Relaxed surfaces of Ni2Pd2SbBi3 (Pmm2)

Miller indices refer to the conventional cell with roughly a = 5.5 Å, b = 4.1 Å, c = 7.2 Å. A slab's termination, or an adsorbate's site, needn't be the most stable one. Unless it was free, the lattice is the bulk crystal's, which may come from another functional.

A (001) slab (3 Bi, 2 Ni, 2 Pd and 1 Sb atoms), relaxed in RPBE with the first 2 atoms held:
8
Lattice="4.1988 0 0 0 5.6161 0 0 0 20.6413" pbc="T T F"
Sb 0 0 9.935
Bi 2.099 2.808 11.164
Bi 0 2.808 7.405
Pd 2.099 1.387 8.692
Pd 2.099 4.229 8.692
Ni 0 1.33 12.148
Ni 0 4.286 12.148
Bi 2.099 0 13.335

A (001) slab (3 Bi, 2 Ni, 2 Pd and 1 Sb atoms), relaxed in RPBE with the first 4 atoms held:
8
Lattice="4.1988 0 0 0 5.6161 0 0 0 20.6413" pbc="T T F"
Bi 0 2.808 6.155
Pd 2.099 1.387 7.442
Pd 2.099 4.229 7.442
Sb 0 0 8.685
Bi 2.099 2.808 10.081
Ni 0 1.304 10.938
Ni 0 4.312 10.938
Bi 2.099 0 12.158

A (001) slab (3 Bi, 2 Ni, 2 Pd and 1 Sb atoms), relaxed in RPBE with the first 4 atoms held:
8
Lattice="4.1988 0 0 0 5.6161 0 0 0 20.6413" pbc="T T F"
Bi 2.099 0 6.057
Ni 0 1.33 7.243
Ni 0 4.286 7.243
Bi 2.099 2.808 8.227
Sb 0 0 9.586
Pd 2.099 1.396 10.74
Pd 2.099 4.22 10.74
Bi 0 2.808 12.036

A (001) slab with H added as an adsorbate (6 Bi, 1 H, 4 Ni, 4 Pd and 2 Sb atoms), relaxed in RPBE with the first 8 atoms held:
17
Lattice="4.1988 5.6161 0 -4.1988 5.6161 0 0 0 20.6413" pbc="T T F"
Bi 0 2.808 6.155
Bi 0 8.424 6.155
Pd -2.099 4.229 7.442
Pd 2.099 4.229 7.442
Pd -2.099 7.004 7.442
Pd 2.099 7.004 7.442
Sb 0 0 8.685
Sb 0 5.616 8.685
Bi -1.984 8.424 10.057
Bi 1.984 8.424 10.059
Ni 0 6.736 10.951
Ni 0 10.113 10.951
Ni 0 1.474 11.05
Ni 0 4.142 11.05
H 0.006 2.808 11.984
Bi -2.1 5.616 12.208
Bi 2.099 5.616 12.208

A (001) slab with H added as an adsorbate (6 Bi, 1 H, 4 Ni, 4 Pd and 2 Sb atoms), relaxed in RPBE with the first 8 atoms held:
17
Lattice="4.1988 5.6161 0 -4.1988 5.6161 0 0 0 20.6413" pbc="T T F"
Bi -2.099 5.616 6.057
Bi 2.099 5.616 6.057
Ni 0 1.33 7.243
Ni 0 4.286 7.243
Ni 0 6.946 7.243
Ni 0 9.902 7.243
Bi -2.099 2.808 8.227
Bi 2.099 2.808 8.227
Sb -4.158 5.616 9.541
Sb -0.032 5.615 9.545
Pd -2.097 4.199 10.742
Pd -2.097 7.031 10.741
Pd 2.107 4.23 10.804
Pd 2.107 6.998 10.805
H 2.103 5.613 11.864
Bi 0.004 2.81 12.09
Bi 0.004 8.42 12.091

A (001) slab with O added as an adsorbate (6 Bi, 4 Ni, 1 O, 4 Pd and 2 Sb atoms), relaxed in RPBE with the first 8 atoms held:
17
Lattice="4.1988 5.6161 0 -4.1988 5.6161 0 0 0 20.6413" pbc="T T F"
Bi 0 2.808 6.155
Bi 0 8.424 6.155
Pd -2.099 4.229 7.442
Pd 2.099 4.229 7.442
Pd -2.099 7.004 7.442
Pd 2.099 7.004 7.442
Sb 0 0 8.685
Sb 0 5.616 8.685
Bi -1.945 8.424 10
Bi 1.945 8.424 9.999
Ni 0 6.742 10.951
Ni 0 10.107 10.951
Ni 0 1.47 11.128
Ni 0 4.147 11.129
Bi -2.1 5.617 12.212
Bi 2.099 5.616 12.212
O 0 2.808 12.321

A (001) slab with O added as an adsorbate (6 Bi, 4 Ni, 1 O, 4 Pd and 2 Sb atoms), relaxed in RPBE with the first 8 atoms held:
17
Lattice="4.1988 5.6161 0 -4.1988 5.6161 0 0 0 20.6413" pbc="T T F"
Bi 0 2.808 6.155
Bi 0 8.424 6.155
Pd -2.099 4.229 7.442
Pd 2.099 4.229 7.442
Pd -2.099 7.004 7.442
Pd 2.099 7.004 7.442
Sb 0 0 8.685
Sb 0 5.616 8.685
Bi 1.875 2.79 10.051
Bi 1.875 8.442 10.051
Ni -0.24 1.404 10.846
Ni -0.24 9.829 10.846
Ni -0.159 4.309 10.945
Ni -0.159 6.923 10.945
O -1.083 5.616 11.971
Bi 1.962 5.616 12.164
Bi -3.168 5.616 12.645
